Relaxed surfaces of CoSe (P4/nmm)

Miller indices refer to the conventional cell with roughly a = 3.6 Å, c = 5.4 Å. A slab's termination, or an adsorbate's site, needn't be the most stable one. Unless it was free, the lattice is the bulk crystal's, which may come from another functional.

A (001) slab (8 Co and 8 Se atoms), relaxed in r2SCAN+rVV10:
16
Lattice="5.1944 0 0 0 5.1928 0 0 0 22.3806" pbc="T T F"
Se 3.896 0 7.002
Se 1.299 2.596 7.002
Co 0 1.298 8.453
Co 2.597 1.298 8.453
Co 0 3.895 8.453
Co 2.597 3.895 8.453
Se 1.299 0 9.922
Se 3.896 2.596 9.922
Se 3.896 0 12.459
Se 1.299 2.596 12.459
Co 0 1.298 13.927
Co 2.597 1.298 13.927
Co 0 3.895 13.927
Co 2.597 3.895 13.927
Se 1.299 0 15.379
Se 3.896 2.596 15.379
